Relaxed structures from a DFT study of SOCl2 adsorbed on bare TiN(100)

They can include metastable forms and reference structures, such as a clean host or a free molecule. Learned potentials proposed many of the starting structures, and made any amorphous part.

A slab (Cl2N52OSTi52), relaxed in r2SCAN+rVV10 with the first 52 atoms held:
108
Lattice="10.77 0 0 0 10.77 0 0 0 27" pbc="T T F"
N 0 0 5
Ti 2.071 0.414 5
N 4.142 0.828 5
Ti 6.213 1.243 5
N 8.285 1.657 5
Ti 10.356 2.071 5
N 1.657 2.485 5
Ti 3.728 2.9 5
N 5.799 3.314 5
Ti 7.87 3.728 5
N 9.941 4.142 5
Ti 1.243 4.557 5
N 3.314 4.971 5
Ti 5.385 5.385 5
N 7.456 5.799 5
Ti 9.527 6.213 5
N 0.828 6.628 5
Ti 2.9 7.042 5
N 4.971 7.456 5
Ti 7.042 7.87 5
N 9.113 8.285 5
Ti 0.414 8.699 5
N 2.485 9.113 5
Ti 4.557 9.527 5
N 6.628 9.941 5
Ti 8.699 10.356 5
Ti 0 0 7.112
N 2.071 0.414 7.112
Ti 4.142 0.828 7.112
N 6.213 1.243 7.112
Ti 8.285 1.657 7.112
N 10.356 2.071 7.112
Ti 1.657 2.485 7.112
N 3.728 2.9 7.112
Ti 5.799 3.314 7.112
N 7.87 3.728 7.112
Ti 9.941 4.142 7.112
N 1.243 4.557 7.112
Ti 3.314 4.971 7.112
N 5.385 5.385 7.112
Ti 7.456 5.799 7.112
N 9.527 6.213 7.112
Ti 0.828 6.628 7.112
N 2.9 7.042 7.112
Ti 4.971 7.456 7.112
N 7.042 7.87 7.112
Ti 9.113 8.285 7.112
N 0.414 8.699 7.112
Ti 2.485 9.113 7.112
N 4.557 9.527 7.112
Ti 6.628 9.941 7.112
N 8.699 10.356 7.112
N 0 0.001 9.239
Ti 2.064 0.45 9.218
N 4.14 0.83 9.248
Ti 6.208 1.241 9.223
N 8.286 1.661 9.241
Ti 10.377 2.073 9.225
Ti 3.698 2.923 9.222
Ti 7.868 3.751 9.218
N 9.944 4.144 9.244
Ti 1.261 4.532 9.221
Ti 5.39 5.408 9.227
Ti 9.504 6.21 9.214
N 0.83 6.623 9.247
Ti 2.934 7.017 9.202
Ti 7.023 7.843 9.226
N 9.107 8.281 9.246
Ti 0.415 8.706 9.226
N 2.486 9.115 9.239
Ti 4.564 9.5 9.22
N 6.627 9.934 9.243
Ti 8.698 10.35 9.227
N 1.656 2.489 9.273
N 5.793 3.317 9.252
N 3.319 4.971 9.26
N 7.456 5.799 9.267
N 4.972 7.454 9.274
Ti 0.001 0.001 11.237
Ti 4.138 0.838 11.234
Ti 8.275 1.649 11.225
Ti 5.81 3.31 11.239
Ti 9.937 4.143 11.238
Ti 0.829 6.635 11.226
N 2.868 7.068 11.238
Ti 9.124 8.281 11.238
Ti 2.481 9.116 11.218
Ti 6.622 9.944 11.235
N 2.075 0.403 11.325
N 10.339 2.067 11.328
N 3.737 2.901 11.333
N 7.876 3.707 11.318
N 1.236 4.566 11.332
N 5.415 5.373 11.26
N 9.546 6.218 11.313
N 7.039 7.882 11.344
N 6.212 1.24 11.375
Ti 3.304 4.965 11.44
N 0.416 8.699 11.377
N 4.55 9.532 11.36
N 8.696 10.355 11.373
Ti 1.655 2.489 11.486
Ti 7.467 5.793 11.487
Ti 4.952 7.442 11.538
O 4.574 7.011 13.306
S 3.706 5.675 13.707
Cl 1.644 2.45 13.793
Cl 7.586 5.701 13.771

A slab (Cl2N52OSTi52), relaxed in rev-vdW-DF2 with the first 52 atoms held:
108
Lattice="10.7851 0 0 0 10.7851 0 0 0 27.0378" pbc="T T F"
N 0 0 5.007
Ti 2.074 0.415 5.007
N 4.148 0.829 5.007
Ti 6.222 1.245 5.007
N 8.297 1.659 5.007
Ti 10.37 2.074 5.007
N 1.659 2.489 5.007
Ti 3.733 2.904 5.007
N 5.807 3.319 5.007
Ti 7.881 3.733 5.007
N 9.955 4.148 5.007
Ti 1.245 4.563 5.007
N 3.319 4.978 5.007
Ti 5.393 5.393 5.007
N 7.466 5.807 5.007
Ti 9.54 6.222 5.007
N 0.829 6.637 5.007
Ti 2.904 7.052 5.007
N 4.978 7.466 5.007
Ti 7.052 7.881 5.007
N 9.126 8.297 5.007
Ti 0.415 8.711 5.007
N 2.489 9.126 5.007
Ti 4.563 9.54 5.007
N 6.637 9.955 5.007
Ti 8.711 10.37 5.007
Ti 0 0 7.122
N 2.074 0.415 7.122
Ti 4.148 0.829 7.122
N 6.222 1.245 7.122
Ti 8.297 1.659 7.122
N 10.37 2.074 7.122
Ti 1.659 2.489 7.122
N 3.733 2.904 7.122
Ti 5.807 3.319 7.122
N 7.881 3.733 7.122
Ti 9.955 4.148 7.122
N 1.245 4.563 7.122
Ti 3.319 4.978 7.122
N 5.393 5.393 7.122
Ti 7.466 5.807 7.122
N 9.54 6.222 7.122
Ti 0.829 6.637 7.122
N 2.904 7.052 7.122
Ti 4.978 7.466 7.122
N 7.052 7.881 7.122
Ti 9.126 8.297 7.122
N 0.415 8.711 7.122
Ti 2.489 9.126 7.122
N 4.563 9.54 7.122
Ti 6.637 9.955 7.122
N 8.711 10.37 7.122
Ti 2.078 0.415 9.231
Ti 6.223 1.24 9.231
Ti 10.37 2.071 9.231
Ti 3.731 2.906 9.231
Ti 7.878 3.754 9.228
Ti 1.239 4.562 9.23
Ti 5.411 5.415 9.239
Ti 9.51 6.235 9.237
Ti 2.92 7.054 9.229
Ti 7.054 7.864 9.249
Ti 0.403 8.707 9.229
Ti 4.573 9.523 9.234
Ti 8.714 10.347 9.235
N 4.152 0.826 9.252
N 8.295 1.658 9.256
N 1.659 2.489 9.251
N 5.807 3.322 9.255
N 9.951 4.152 9.254
N 3.322 4.98 9.255
N 7.464 5.81 9.28
N 0.826 6.636 9.253
N 4.981 7.466 9.267
N 9.124 8.294 9.267
N 2.489 9.125 9.251
N 6.641 9.947 9.266
N 0 10.783 9.253
Ti 0.002 0.002 11.247
Ti 4.153 0.827 11.244
Ti 8.295 1.652 11.243
Ti 1.66 2.49 11.245
Ti 5.807 3.316 11.245
Ti 9.953 4.147 11.245
Ti 3.314 4.977 11.248
Ti 0.833 6.634 11.243
Ti 2.488 9.126 11.243
N 5.378 5.372 11.343
N 9.558 6.21 11.34
N 2.879 7.046 11.342
N 7.049 7.893 11.311
N 0.442 8.718 11.341
Ti 6.642 9.944 11.266
N 2.077 0.417 11.388
N 6.223 1.244 11.39
N 10.37 2.072 11.39
N 3.732 2.901 11.388
N 7.883 3.723 11.375
N 1.241 4.559 11.387
Ti 7.461 5.818 11.448
Ti 4.943 7.465 11.374
Ti 9.16 8.306 11.374
N 4.561 9.551 11.364
N 8.713 10.38 11.366
O 7.396 6.154 13.384
Cl 4.67 7.335 13.867
Cl 9.46 8.29 13.865
S 7.136 7.446 14.225

A slab (Cl2N52OSTi52), relaxed in vdW-DF2 with the first 52 atoms held:
108
Lattice="11.0371 0 0 0 11.0371 0 0 0 27.6696" pbc="T T F"
N 0 0 5.124
Ti 2.122 0.424 5.124
N 4.245 0.849 5.124
Ti 6.367 1.274 5.124
N 8.491 1.698 5.124
Ti 10.613 2.122 5.124
N 1.698 2.547 5.124
Ti 3.821 2.972 5.124
N 5.943 3.396 5.124
Ti 8.065 3.821 5.124
N 10.188 4.245 5.124
Ti 1.274 4.67 5.124
N 3.396 5.094 5.124
Ti 5.519 5.519 5.124
N 7.641 5.943 5.124
Ti 9.763 6.367 5.124
N 0.849 6.792 5.124
Ti 2.972 7.217 5.124
N 5.094 7.641 5.124
Ti 7.217 8.065 5.124
N 9.339 8.491 5.124
Ti 0.424 8.915 5.124
N 2.547 9.339 5.124
Ti 4.67 9.763 5.124
N 6.792 10.188 5.124
Ti 8.915 10.613 5.124
Ti 0 0 7.288
N 2.122 0.424 7.288
Ti 4.245 0.849 7.288
N 6.367 1.274 7.288
Ti 8.491 1.698 7.288
N 10.613 2.122 7.288
Ti 1.698 2.547 7.288
N 3.821 2.972 7.288
Ti 5.943 3.396 7.288
N 8.065 3.821 7.288
Ti 10.188 4.245 7.288
N 1.274 4.67 7.288
Ti 3.396 5.094 7.288
N 5.519 5.519 7.288
Ti 7.641 5.943 7.288
N 9.763 6.367 7.288
Ti 0.849 6.792 7.288
N 2.972 7.217 7.288
Ti 5.094 7.641 7.288
N 7.217 8.065 7.288
Ti 9.339 8.491 7.288
N 0.424 8.915 7.288
Ti 2.547 9.339 7.288
N 4.67 9.763 7.288
Ti 6.792 10.188 7.288
N 8.915 10.613 7.288
Ti 6.366 1.269 9.448
Ti 3.807 2.98 9.441
Ti 8.094 3.866 9.445
Ti 0.396 8.902 9.449
Ti 8.922 10.569 9.446
N -0.001 0 9.477
Ti 2.127 0.422 9.452
N 4.247 0.844 9.477
N 8.489 1.696 9.48
Ti 10.61 2.143 9.452
N 1.694 2.548 9.482
N 5.942 3.403 9.477
N 10.186 4.252 9.489
Ti 1.229 4.664 9.454
N 3.396 5.098 9.487
Ti 5.55 5.566 9.454
N 7.641 5.944 9.506
Ti 9.722 6.377 9.47
N 0.848 6.79 9.487
Ti 3.01 7.223 9.45
N 5.103 7.641 9.498
Ti 7.223 8.036 9.477
N 9.335 8.488 9.49
N 2.546 9.335 9.478
Ti 4.686 9.723 9.452
N 6.797 10.179 9.488
Ti 4.245 0.858 11.508
Ti 8.484 1.695 11.505
Ti 1.703 2.545 11.52
Ti 5.931 3.383 11.493
N 8.039 3.78 11.514
Ti 3.39 5.099 11.511
N 9.783 6.405 11.537
Ti 0.846 6.798 11.512
Ti 2.562 9.34 11.508
Ti 6.789 10.196 11.519
Ti -0.001 11.029 11.509
N 2.125 0.423 11.64
N 6.366 1.272 11.641
N 10.611 2.118 11.64
N 3.816 2.97 11.639
N 1.275 4.671 11.643
N 5.518 5.507 11.615
N 2.962 7.212 11.595
N 7.217 8.062 11.605
N 0.441 8.919 11.591
N 4.667 9.778 11.597
N 8.914 10.626 11.586
Ti 10.199 4.223 11.752
Ti 5.097 7.631 11.829
Ti 9.351 8.507 11.834
Ti 7.649 5.919 11.87
O 8.107 5.528 13.651
S 9.477 4.632 14.08
Cl 9.429 8.633 14.141
Cl 5.023 7.687 14.151

A slab (Cl2N52OSTi52), relaxed in rev-vdW-DF2 with the first 52 atoms held:
108
Lattice="10.7851 0 0 0 10.7851 0 0 0 27.0378" pbc="T T F"
N 0 0 5.007
Ti 2.074 0.415 5.007
N 4.148 0.829 5.007
Ti 6.222 1.245 5.007
N 8.297 1.659 5.007
Ti 10.37 2.074 5.007
N 1.659 2.489 5.007
Ti 3.733 2.904 5.007
N 5.807 3.319 5.007
Ti 7.881 3.733 5.007
N 9.955 4.148 5.007
Ti 1.245 4.563 5.007
N 3.319 4.978 5.007
Ti 5.393 5.393 5.007
N 7.466 5.807 5.007
Ti 9.54 6.222 5.007
N 0.829 6.637 5.007
Ti 2.904 7.052 5.007
N 4.978 7.466 5.007
Ti 7.052 7.881 5.007
N 9.126 8.297 5.007
Ti 0.415 8.711 5.007
N 2.489 9.126 5.007
Ti 4.563 9.54 5.007
N 6.637 9.955 5.007
Ti 8.711 10.37 5.007
Ti 0 0 7.122
N 2.074 0.415 7.122
Ti 4.148 0.829 7.122
N 6.222 1.245 7.122
Ti 8.297 1.659 7.122
N 10.37 2.074 7.122
Ti 1.659 2.489 7.122
N 3.733 2.904 7.122
Ti 5.807 3.319 7.122
N 7.881 3.733 7.122
Ti 9.955 4.148 7.122
N 1.245 4.563 7.122
Ti 3.319 4.978 7.122
N 5.393 5.393 7.122
Ti 7.466 5.807 7.122
N 9.54 6.222 7.122
Ti 0.829 6.637 7.122
N 2.904 7.052 7.122
Ti 4.978 7.466 7.122
N 7.052 7.881 7.122
Ti 9.126 8.297 7.122
N 0.415 8.711 7.122
Ti 2.489 9.126 7.122
N 4.563 9.54 7.122
Ti 6.637 9.955 7.122
N 8.711 10.37 7.122
Ti 2.067 0.45 9.227
Ti 6.217 1.243 9.23
Ti 10.392 2.076 9.233
Ti 3.703 2.926 9.233
Ti 7.878 3.757 9.227
Ti 1.263 4.539 9.231
Ti 5.398 5.416 9.238
Ti 9.517 6.219 9.224
Ti 2.938 7.029 9.214
Ti 7.034 7.854 9.236
Ti 0.415 8.718 9.233
Ti 4.57 9.514 9.228
Ti 8.71 10.365 9.234
N 0 0.001 9.251
N 4.146 0.83 9.259
N 8.297 1.663 9.253
N 1.658 2.493 9.284
N 5.801 3.322 9.263
N 9.958 4.149 9.257
N 3.324 4.979 9.272
N 7.466 5.807 9.279
N 0.832 6.632 9.258
N 4.979 7.465 9.289
N 9.12 8.293 9.258
N 2.489 9.128 9.251
N 6.637 9.949 9.256
Ti 4.144 0.837 11.247
Ti 8.288 1.653 11.238
Ti 0.829 6.643 11.239
Ti 2.483 9.129 11.232
Ti 6.633 9.959 11.248
Ti 0 0.001 11.25
N 2.078 0.403 11.342
N 10.354 2.07 11.345
N 3.744 2.905 11.349
Ti 5.817 3.314 11.252
N 7.888 3.712 11.334
Ti 9.952 4.148 11.252
N 1.237 4.574 11.348
N 5.422 5.379 11.28
N 9.56 6.227 11.329
N 2.872 7.077 11.258
Ti 9.135 8.293 11.251
N 6.22 1.243 11.388
Ti 3.31 4.974 11.435
N 7.05 7.894 11.361
N 0.417 8.712 11.39
N 4.557 9.547 11.375
N 8.709 10.37 11.387
Ti 1.658 2.492 11.495
Ti 7.478 5.801 11.496
Ti 4.96 7.456 11.543
O 4.579 7.022 13.324
S 3.709 5.677 13.724
Cl 1.651 2.466 13.808
Cl 7.614 5.709 13.787

A slab (Cl2N52OSTi52), relaxed in vdW-DF2 with the first 52 atoms held:
108
Lattice="11.0371 0 0 0 11.0371 0 0 0 27.6696" pbc="T T F"
N 0 0 5.124
Ti 2.122 0.424 5.124
N 4.245 0.849 5.124
Ti 6.367 1.274 5.124
N 8.491 1.698 5.124
Ti 10.613 2.122 5.124
N 1.698 2.547 5.124
Ti 3.821 2.972 5.124
N 5.943 3.396 5.124
Ti 8.065 3.821 5.124
N 10.188 4.245 5.124
Ti 1.274 4.67 5.124
N 3.396 5.094 5.124
Ti 5.519 5.519 5.124
N 7.641 5.943 5.124
Ti 9.763 6.367 5.124
N 0.849 6.792 5.124
Ti 2.972 7.217 5.124
N 5.094 7.641 5.124
Ti 7.217 8.065 5.124
N 9.339 8.491 5.124
Ti 0.424 8.915 5.124
N 2.547 9.339 5.124
Ti 4.67 9.763 5.124
N 6.792 10.188 5.124
Ti 8.915 10.613 5.124
Ti 0 0 7.288
N 2.122 0.424 7.288
Ti 4.245 0.849 7.288
N 6.367 1.274 7.288
Ti 8.491 1.698 7.288
N 10.613 2.122 7.288
Ti 1.698 2.547 7.288
N 3.821 2.972 7.288
Ti 5.943 3.396 7.288
N 8.065 3.821 7.288
Ti 10.188 4.245 7.288
N 1.274 4.67 7.288
Ti 3.396 5.094 7.288
N 5.519 5.519 7.288
Ti 7.641 5.943 7.288
N 9.763 6.367 7.288
Ti 0.849 6.792 7.288
N 2.972 7.217 7.288
Ti 5.094 7.641 7.288
N 7.217 8.065 7.288
Ti 9.339 8.491 7.288
N 0.424 8.915 7.288
Ti 2.547 9.339 7.288
N 4.67 9.763 7.288
Ti 6.792 10.188 7.288
N 8.915 10.613 7.288
Ti 2.116 0.476 9.449
Ti 6.359 1.272 9.446
Ti 8.062 3.855 9.449
Ti 9.729 6.363 9.445
Ti 3.02 7.181 9.439
Ti 0.427 8.923 9.447
Ti 4.678 9.723 9.447
N 0 0.001 9.476
N 4.244 0.851 9.488
N 8.49 1.701 9.481
Ti 10.643 2.126 9.456
N 1.698 2.553 9.501
Ti 3.78 3.007 9.457
N 5.936 3.399 9.489
N 10.192 4.247 9.48
Ti 1.299 4.637 9.456
N 3.402 5.094 9.491
Ti 5.527 5.551 9.473
N 7.642 5.942 9.492
N 0.85 6.788 9.483
N 5.095 7.639 9.499
Ti 7.19 8.025 9.461
N 9.333 8.487 9.485
N 2.547 9.342 9.476
N 6.79 10.18 9.485
Ti 8.912 10.605 9.451
Ti 0 0.002 11.515
Ti 4.242 0.858 11.512
Ti 8.48 1.686 11.504
Ti 5.959 3.39 11.514
Ti 10.184 4.242 11.514
N 5.556 5.505 11.537
Ti 0.846 6.802 11.499
N 2.937 7.245 11.511
Ti 9.351 8.49 11.516
Ti 2.541 9.343 11.492
Ti 6.784 10.186 11.516
N 2.127 0.415 11.599
N 6.367 1.271 11.642
N 10.598 2.119 11.601
N 3.827 2.975 11.614
N 8.072 3.8 11.592
N 1.271 4.679 11.612
N 9.779 6.373 11.585
N 7.211 8.074 11.623
N 0.425 8.915 11.642
N 4.663 9.765 11.634
N 8.912 10.612 11.64
Ti 3.381 5.087 11.748
Ti 1.697 2.55 11.82
Ti 7.657 5.939 11.819
Ti 5.07 7.63 11.875
O 4.682 7.181 13.657
S 3.785 5.801 14.079
Cl 7.787 5.853 14.137
Cl 1.677 2.509 14.162
